Relaxed structures from a DFT study of the aqueous equilibrium [CrCl3(H2O)3] ⇌ [CrCl3(OH)(H2O)2]⁻ + H⁺

They can include metastable forms and fragments. Learned potentials proposed many of the starting structures.

A dissolved species (3 Cl, 1 Cr, 6 H and 3 O atoms, quartet), relaxed in B3LYP-D4 in a continuum of water:
13
pbc="F F F"
Cr -0.406 0.046 0.526
Cl 0.054 1.496 2.264
Cl -0.838 -1.799 1.847
Cl -2.61 0.681 0.253
O 1.628 -0.387 0.466
O 0.088 1.48 -0.899
O -0.496 -1.223 -1.122
H 2.095 -0.313 1.317
H 1.86 -1.26 0.105
H 0.979 1.862 -0.825
H -0.526 2.232 -0.961
H -0.77 -0.807 -1.958
H -1.058 -2.009 -1.013

A dissolved species (3 Cl, 1 Cr, 6 H and 3 O atoms, quartet), relaxed in B3LYP-D4 in a continuum of water:
13
pbc="F F F"
Cr -0.111 0.067 -0.42
Cl -0.94 0.174 -2.572
Cl -1.22 1.986 0.304
Cl 1.116 -1.882 -0.8
O 1.522 1.195 -0.924
O 0.653 -0.023 1.524
O -1.688 -1.071 0.215
H 2.368 0.715 -0.934
H 0.894 -0.915 1.83
H -2.564 -0.652 0.158
H 1.668 1.991 -0.382
H 0.078 0.358 2.209
H -1.776 -1.943 -0.207

A dissolved species (3 Cl, 1 Cr, 6 H and 3 O atoms, quartet), relaxed in B3LYP-D4 in a continuum of water:
13
pbc="F F F"
Cr -0.401 -0.42 -0.43
Cl -2.615 -0.18 -1.046
Cl 0.397 -0.71 -2.579
Cl -0.525 -2.667 0.095
O 1.585 -0.31 0.188
O -0.222 1.649 -0.572
O -0.861 -0.019 1.56
H -0.868 2.077 -1.159
H 1.777 -0.659 1.076
H -0.717 -0.756 2.179
H 2.22 -0.737 -0.413
H -0.421 0.757 1.948
H 0.652 1.975 -0.847

A dissolved species (3 Cl, 1 Cr, 6 H and 3 O atoms, quartet), relaxed in B3LYP-D4 in a continuum of water:
13
pbc="F F F"
Cr -0.121 0.072 -0.466
Cl -0.628 0.141 -2.715
Cl -1.406 1.954 0.081
Cl 1.106 -1.916 -0.621
O 1.526 1.226 -0.85
O 0.484 0.112 1.519
O -1.755 -1.067 -0.004
H 1.918 1.118 -1.733
H 0.717 -0.746 1.914
H -1.564 -1.945 0.37
H 2.258 1.151 -0.214
H -0.126 0.55 2.137
H -2.409 -0.648 0.582

A dissolved species with 12 outer waters (3 Cl, 1 Cr, 30 H and 15 O atoms, quartet), relaxed in B3LYP-D4 in a continuum of water:
49
pbc="F F F"
Cr -0.353 0.185 -1.898
Cl -1.454 0.346 -3.95
Cl -1.16 2.309 -1.2
Cl 0.536 -1.951 -2.436
O 1.33 1.018 -2.635
O 0.594 0.074 -0.074
O -1.986 -0.695 -1.062
H 2.177 0.511 -2.451
H 0.827 -0.85 0.238
H -2.823 -0.131 -1.086
H 1.516 1.944 -2.316
H 0.096 0.507 0.674
H -2.23 -1.579 -1.457
O 1.938 3.42 -1.565
H 2.317 2.971 -0.773
H 1.044 3.682 -1.285
O -4.129 0.824 -0.976
H -4.421 0.665 -0.042
H -3.693 1.693 -0.964
O 3.841 -1.481 0.242
H 2.954 -1.829 0.487
H 4.071 -0.866 0.955
O 1.661 2.278 2.996
H 1.709 3.224 3.2
H 2.17 2.166 2.157
O 3.648 -0.193 -2.18
H 4.327 0.499 -2.158
H 3.708 -0.637 -1.297
O -2.456 -3.064 -2.195
H -1.521 -3.151 -2.462
H -2.601 -3.779 -1.556
O 2.75 1.781 0.514
H 2.109 1.089 0.234
H 3.625 1.378 0.408
O -4.74 0.094 1.589
H -3.845 -0.285 1.77
H -4.85 0.805 2.237
O -0.658 1.374 1.925
H -1.03 2.082 1.372
H 0.123 1.77 2.393
O -2.169 -0.935 1.753
H -1.652 -0.137 1.998
H -2.061 -0.968 0.776
O -0.586 -3.045 2.509
H -0.299 -2.917 3.426
H -1.2 -2.291 2.32
O 1.252 -2.387 0.651
H 0.63 -2.695 1.365
H 0.967 -2.822 -0.172

A dissolved species (3 Cl, 1 Cr, 5 H and 3 O atoms, charge -1, quartet), relaxed in B3LYP-D4 in a continuum of water:
12
pbc="F F F"
Cr -0.232 0.533 0.098
Cl -2.183 1.776 -0.238
Cl -1.008 -0.516 2.101
Cl 0.665 0.99 -2.067
O -1.077 -1.186 -0.857
O 0.64 1.966 0.969
O 1.526 -0.591 0.397
H -0.583 -1.49 -1.637
H -1.162 -1.954 -0.268
H 0.073 2.751 0.978
H 1.399 -1.379 0.951
H 1.941 -0.899 -0.427

A dissolved species (3 Cl, 1 Cr, 5 H and 3 O atoms, charge -1, quartet), relaxed in B3LYP-D4 in a continuum of water:
12
pbc="F F F"
Cr -0.431 -0.415 -0.139
Cl -0.829 -2.256 -1.532
Cl -2.175 -0.932 1.341
Cl -1.731 1.156 -1.452
O 1.16 0.211 -1.377
O 0.897 -1.304 0.89
O 0.046 1.279 1.03
H 0.019 1.097 1.984
H 0.647 -2.22 1.079
H 2 0.315 -0.899
H 0.981 1.066 -1.803
H -0.585 2.004 0.879

A dissolved species (3 Cl, 1 Cr, 5 H and 3 O atoms, charge -1, quartet), relaxed in B3LYP-D4 in a continuum of water:
12
pbc="F F F"
Cr 0.116 -0.672 0.215
Cl 2.005 0.327 1.288
Cl -1.958 -1.047 -0.911
Cl -0.246 -2.282 1.875
O 1.121 -1.869 -0.85
O -1.009 0.762 1.346
O 0.41 0.823 -1.238
H -1.802 1.085 0.886
H 1.378 -1.434 -1.677
H 0.898 1.595 -0.904
H -0.412 1.163 -1.63
H -0.5 1.55 1.599

A dissolved species (3 Cl, 1 Cr, 5 H and 3 O atoms, charge -1, quartet), relaxed in B3LYP-D4 in a continuum of water:
12
pbc="F F F"
Cr -0.575 -0.1 -0.189
Cl -2.118 1.63 -0.543
Cl -2.178 -1.802 -0.308
Cl 0.094 -0.241 -2.516
O -0.647 0.018 1.707
O 0.952 -1.536 0.094
O 0.981 1.317 -0.037
H 1.522 -1.598 -0.692
H -1.545 -0.125 2.039
H 1.228 1.677 -0.906
H 1.541 -1.322 0.837
H 0.744 2.084 0.513

A dissolved species (3 Cl, 1 Cr, 5 H and 3 O atoms, charge -1, quartet), relaxed in B3LYP-D4 in a continuum of water:
12
pbc="F F F"
Cr -0.345 -0.59 -0.171
Cl -2.085 -1.715 0.924
Cl -1.763 0.56 -1.769
Cl 0.124 -2.392 -1.599
O -0.69 1.12 1.027
O 0.957 -1.062 1.132
O 1.21 0.531 -1.061
H 0.094 1.403 1.528
H -0.979 1.892 0.511
H 0.793 -1.944 1.496
H 0.864 1.263 -1.6
H 1.82 0.933 -0.419

A dissolved species (3 Cl, 1 Cr, 5 H and 3 O atoms, charge -1, quartet), relaxed in B3LYP-D4 in a continuum of water:
12
pbc="F F F"
Cr -0.618 -0.014 -0.344
Cl -2.224 1.649 -0.734
Cl -2.084 -1.758 -0.902
Cl 0.399 0.124 -2.54
O -0.964 -0.114 1.524
O 0.919 -1.413 0.048
O 0.807 1.465 0.164
H 1.68 -1.318 -0.55
H -1.913 -0.106 1.715
H 1.134 1.39 1.077
H 1.272 -1.35 0.951
H 1.592 1.445 -0.409

A dissolved species with 12 outer waters (3 Cl, 1 Cr, 29 H and 15 O atoms, charge -1, quartet), relaxed in B3LYP-D4 in a continuum of water:
48
pbc="F F F"
Cr 0.825 0.101 -0.158
Cl -0.465 1.875 -1.092
Cl -0.929 -0.356 1.463
Cl 2.583 0.462 -1.727
O 0.009 -1.281 -1.425
O 1.702 1.27 1.091
O 1.891 -1.484 0.621
H -0.237 -1.099 -2.366
H -0.487 -2.096 -1.13
H 2.018 2.109 0.701
H 1.346 -2.212 1.009
H 2.506 -1.185 1.346
O -0.694 -0.796 -3.993
H -0.647 -1.548 -4.602
H -0.017 -0.138 -4.304
O -1.284 -3.497 -0.677
H -0.792 -3.682 0.148
H -2.132 -3.094 -0.365
O -4.723 -0.811 -1.764
H -5.037 -1.447 -2.424
H -4.024 -0.281 -2.229
O -2.793 0.674 -2.974
H -2.163 0.092 -3.456
H -2.223 1.091 -2.298
O -3.422 -2.077 0.297
H -3.895 -1.62 -0.442
H -2.792 -1.416 0.644
O 1.154 1.112 -4.481
H 1.637 0.989 -3.633
H 1.808 0.914 -5.169
O 2.365 3.997 0.358
H 1.478 4.163 0.752
H 2.996 4.346 1.005
O 3.42 -0.22 2.438
H 2.904 0.485 1.953
H 3.003 -0.214 3.328
O 0.438 1.984 3.267
H -0.388 1.475 3.213
H 0.93 1.696 2.432
O 0.187 -3.307 1.723
H -0.356 -2.57 2.065
H 0.437 -3.837 2.496
O -0.264 4.021 1.35
H -0.104 3.445 2.128
H -0.481 3.386 0.638
O 1.961 0.219 4.823
H 1.369 -0.508 5.068
H 1.381 0.867 4.353

A dissolved species with 12 outer waters (3 Cl, 1 Cr, 29 H and 15 O atoms, charge -1, quartet), relaxed in B3LYP-D4 in a continuum of water:
48
pbc="F F F"
Cr -0.819 0.128 -1.102
Cl -2.79 1.362 -1.551
Cl -1.799 -0.676 0.975
Cl 0.159 0.703 -3.203
O -1.611 -1.546 -2.041
O 0.022 1.611 -0.218
O 0.878 -0.929 -0.664
H -0.948 -2.134 -2.484
H -2.135 -2.168 -1.47
H -0.589 2.335 -0.008
H 0.824 -1.651 0.019
H 1.441 -1.253 -1.407
O -2.795 -3.432 -0.473
H -2.803 -2.896 0.339
H -1.94 -3.931 -0.429
O 3.424 2.939 1.33
H 3.385 3.872 1.591
H 3.07 2.916 0.404
O 0.183 -3.345 -3.014
H 0.024 -3.791 -3.86
H 1.033 -2.861 -3.112
O -1.348 1.828 2.97
H -1.628 1.01 2.514
H -0.373 1.81 2.847
O 0.63 -2.677 1.358
H 1.258 -2.2 1.964
H -0.24 -2.277 1.554
O 2.255 -1.101 2.827
H 1.895 -0.206 2.579
H 2.147 -1.159 3.788
O 2.264 -1.589 -2.923
H 3.227 -1.55 -3.023
H 1.904 -0.774 -3.33
O -0.286 -4.584 -0.537
H 0.169 -4.018 0.118
H -0.041 -4.205 -1.41
O 1.278 1.329 2.112
H 0.815 1.346 1.223
H 2.041 1.938 1.986
O -2.179 3.434 0.856
H -1.933 2.898 1.649
H -2.588 2.801 0.233
O 2.23 2.76 -1.121
H 2.62 2.19 -1.801
H 1.378 2.301 -0.855
O -3.847 5.53 1.501
H -3.277 4.753 1.286
H -4.585 5.16 2.008
